Relaxed point defects in Bi4W2TeO15 (C2/c)

Each is one defect in a periodic cell, named by the atoms that it adds and removes. Nearby atoms may have rearranged, and its site needn't be the most stable one. Unless it was free, the lattice is the bulk crystal's, which may come from another functional.

One O vacancy (Bi32O119Te8W16), relaxed in r2SCANh:
175
Lattice="-0.9953 0 10.7008 0.4977 10.7374 -5.3504 -20.3171 2.6843 0.0464" pbc="T T T"
O -18.305 13.14 -4.724
O -13.924 10.68 -4.326
O -9.477 10.467 -3.676
O -5.632 10.717 -3.66
W -18.177 9.414 -3.382
O -1.273 10.482 -3.274
Bi -15.332 12.182 -2.963
O -1.828 7.843 -2.868
Bi -12.759 9.492 -2.837
O -11.767 11.675 -2.835
Te -9.899 6.727 -2.589
Te -9.94 12.074 -2.642
Bi -7.059 9.325 -2.48
O -17.963 10.935 -2.465
O -8.084 7.13 -2.363
Bi -4.533 6.625 -2.299
O -18.534 8.306 -2.058
W -1.647 9.37 -1.955
O -3.467 4.377 -1.821
O -3.45 9.763 -1.819
O -14.154 5.392 -1.652
O -14.198 8.073 -1.655
O -10.397 8.33 -1.558
O -14.151 10.756 -1.647
O -20.184 6.404 -1.31
O -20.173 11.774 -1.318
O -5.907 5.406 -0.983
O -5.911 8.102 -0.979
O -5.89 10.788 -0.977
O -9.77 10.989 -1.005
O -9.744 5.653 -0.95
O -16.598 7.063 -0.855
O -16.588 12.418 -0.826
W -18.429 6.671 -0.707
W -18.407 12.04 -0.7
O -1.516 5.634 -0.598
Bi -15.628 3.884 -0.318
Bi -15.604 9.28 -0.293
O -2.059 2.91 -0.183
Bi -13.025 6.654 -0.178
O -2.049 8.279 -0.184
Bi -13.013 11.95 -0.176
O -12.014 4.355 -0.083
O -12.025 9.729 -0.073
Te -10.17 4.027 0.057
Te -10.183 9.404 0.054
Bi -7.309 1.425 0.184
O -8.337 3.694 0.203
O -18.236 5.137 0.199
Bi -7.331 6.827 0.188
O -8.348 9.078 0.195
O -18.234 10.503 0.208
Bi -4.77 4.134 0.362
Bi -4.748 9.508 0.367
O -18.778 7.775 0.619
O -18.777 13.142 0.625
W -1.9 1.371 0.719
W -1.906 6.739 0.719
O -3.703 0.984 0.832
O -3.713 6.369 0.822
O -14.426 2.656 1.014
O -14.417 5.344 1.005
O -14.439 8.01 1.025
O -14.394 10.701 1.031
O -10.617 2.41 1.077
O -10.647 7.804 1.084
O -20.432 4.333 1.388
O -20.433 9.687 1.388
O -6.18 2.663 1.692
O -10.008 5.09 1.678
O -6.151 5.341 1.699
O -6.16 8.047 1.688
O -10.023 10.448 1.695
O -6.146 10.72 1.687
O -16.846 3.656 1.818
O -16.843 9.018 1.839
W -18.667 4.05 1.974
W -18.664 9.419 1.978
O -1.798 5.117 2.08
O -1.785 10.48 2.077
Bi -15.806 12.17 2.337
Bi -13.272 4.108 2.386
Bi -15.821 6.791 2.361
O -2.331 2.474 2.482
O -2.328 7.843 2.483
Bi -13.242 9.494 2.514
O -12.229 6.387 2.602
Te -10.395 6.732 2.707
O -8.56 7.102 2.715
O -12.275 11.69 2.717
Te -10.435 12.065 2.748
Bi -7.577 3.939 2.847
O -8.6 1.668 2.861
O -18.465 5.575 2.885
Bi -7.564 9.311 2.853
O -18.464 10.943 2.894
Bi -5.008 1.255 3.04
Bi -5.021 6.625 3.038
O -19.012 2.937 3.297
O -19.017 8.306 3.299
W -2.154 3.999 3.4
W -2.152 9.369 3.398
O -3.956 9.758 3.541
O -3.963 4.378 3.554
O -14.641 2.719 3.693
O -14.608 5.38 3.698
O -14.66 8.052 3.723
O -14.664 10.736 3.699
O -10.94 2.858 3.753
O -10.816 8.345 3.766
O -20.681 6.404 4.022
O -20.68 11.77 4.036
O -10.093 5.706 4.285
O -6.444 2.725 4.365
O -6.409 5.408 4.369
O -6.424 8.082 4.36
O -6.384 10.778 4.372
O -10.225 11.001 4.38
O -17.098 7.052 4.539
O -17.097 12.438 4.553
W -18.914 6.667 4.652
W -18.917 12.043 4.654
O -2.002 0.269 4.75
O -2.007 5.638 4.753
Bi -16.033 3.934 5.043
Bi -16.115 9.3 5.05
O -2.544 2.913 5.172
Bi -13.576 6.721 5.171
O -2.557 8.278 5.168
Bi -13.505 11.94 5.179
O -12.496 9.691 5.271
Te -10.72 4.077 5.407
Te -10.65 9.387 5.407
Bi -7.825 1.442 5.531
O -8.912 3.672 5.546
Bi -7.804 6.801 5.548
O -8.816 9.07 5.544
O -18.745 5.13 5.553
O -18.728 10.501 5.556
Bi -5.261 4.131 5.702
Bi -5.244 9.502 5.707
O -19.299 7.77 5.972
W -2.393 1.371 6.069
W -2.408 6.738 6.07
O -4.201 1.003 6.18
O -4.211 6.357 6.173
O -14.804 5.283 6.343
O -14.923 7.992 6.344
O -14.896 2.635 6.373
O -11.19 2.386 6.54
O -11.07 7.805 6.477
O -20.929 4.316 6.742
O -20.932 9.698 6.736
O -6.696 2.662 7.035
O -6.664 5.345 7.045
O -10.346 5.211 7.092
O -6.674 8.032 7.051
O -17.335 3.666 7.194
O -17.344 8.994 7.179
W -19.153 4.044 7.324
O -2.284 5.116 7.432
Bi -16.368 6.812 7.745
O -2.818 2.474 7.836
Bi -13.777 4.11 7.956
O -12.721 6.37 7.962
O -9.092 1.651 8.235
Bi -8.079 3.935 8.212
O -18.969 5.577 8.233
Bi -5.516 1.259 8.385
O -19.511 2.935 8.651
W -2.661 4.001 8.748
O -15.175 2.702 9.049
O -11.345 2.957 9.144
O -6.922 2.713 9.717
O -2.5 0.27 10.101
